Relaxed crystal structures

PtAu15 (P-6m2), relaxed in r2SCAN:
{"group": "P-6m2", "cell": {"a": 5.757, "c": 9.709}, "sites": [["Pt", "1a", 0, 0, 0], ["Au", "1b", 0, 0, 0.5], ["Au", "2h", "1/3", "2/3", 0.2516], ["Au", "3j", 0.4994, 0.5006, 0], ["Au", "3k", 0.5008, 0.4992, 0.5], ["Au", "6n", 0.8342, 0.1658, 0.2473]]}

Mg14ZrCd (P-6m2), relaxed in r2SCAN:
{"group": "P-6m2", "cell": {"a": 6.371, "c": 10.135}, "sites": [["Mg", "2g", 0, 0, 0.2418], ["Mg", "3j", 0.8288, 0.1712, 0], ["Mg", "3k", 0.8356, 0.1644, 0.5], ["Mg", "6n", 0.4964, 0.5036, 0.2515], ["Zr", "1c", "1/3", "2/3", 0], ["Cd", "1d", "1/3", "2/3", 0.5]]}

LiMg15 (P-6m2), relaxed in r2SCAN:
{"group": "P-6m2", "cell": {"a": 6.352, "c": 10.24}, "sites": [["Li", "1a", 0, 0, 0], ["Mg", "1b", 0, 0, 0.5], ["Mg", "2h", "1/3", "2/3", 0.2503], ["Mg", "3j", 0.4999, 0.5001, 0], ["Mg", "3k", 0.5003, 0.4997, 0.5], ["Mg", "6n", 0.8342, 0.1658, 0.2487]]}

Mg15Sn (P-6m2), relaxed in r2SCAN:
{"group": "P-6m2", "cell": {"a": 6.346, "c": 10.352}, "sites": [["Mg", "1a", 0, 0, 0], ["Mg", "2h", "1/3", "2/3", 0.2483], ["Mg", "3j", 0.5007, 0.4993, 0], ["Mg", "3k", 0.4988, 0.5012, 0.5], ["Mg", "6n", 0.8328, 0.1672, 0.2502], ["Sn", "1b", 0, 0, 0.5]]}

Mg14CdSn (P-6m2), relaxed in r2SCAN:
{"group": "P-6m2", "cell": {"a": 6.322, "c": 10.307}, "sites": [["Mg", "2g", 0, 0, 0.2503], ["Mg", "3j", 0.834, 0.166, 0], ["Mg", "3k", 0.8339, 0.1661, 0.5], ["Mg", "6n", 0.5004, 0.4996, 0.248], ["Cd", "1c", "1/3", "2/3", 0], ["Sn", "1d", "1/3", "2/3", 0.5]]}

Mg14CdAl (P-6m2), relaxed in r2SCAN:
{"group": "P-6m2", "cell": {"a": 6.295, "c": 10.169}, "sites": [["Mg", "2g", 0, 0, 0.2505], ["Mg", "3j", 0.8336, 0.1664, 0], ["Mg", "3k", 0.8341, 0.1659, 0.5], ["Mg", "6n", 0.4986, 0.5014, 0.2522], ["Cd", "1c", "1/3", "2/3", 0], ["Al", "1d", "1/3", "2/3", 0.5]]}

Mg15Ga (P-6m2), relaxed in r2SCAN:
{"group": "P-6m2", "cell": {"a": 6.313, "c": 10.197}, "sites": [["Mg", "1a", 0, 0, 0], ["Mg", "2h", "1/3", "2/3", 0.2481], ["Mg", "3j", 0.5011, 0.4989, 0], ["Mg", "3k", 0.4984, 0.5016, 0.5], ["Mg", "6n", 0.8348, 0.1652, 0.2552], ["Ga", "1b", 0, 0, 0.5]]}

Mg15Zn (P-6m2), relaxed in r2SCAN:
{"group": "P-6m2", "cell": {"a": 6.307, "c": 10.168}, "sites": [["Mg", "1a", 0, 0, 0], ["Mg", "2h", "1/3", "2/3", 0.2479], ["Mg", "3j", 0.5013, 0.4987, 0], ["Mg", "3k", 0.4982, 0.5018, 0.5], ["Mg", "6n", 0.8354, 0.1646, 0.2566], ["Zn", "1b", 0, 0, 0.5]]}
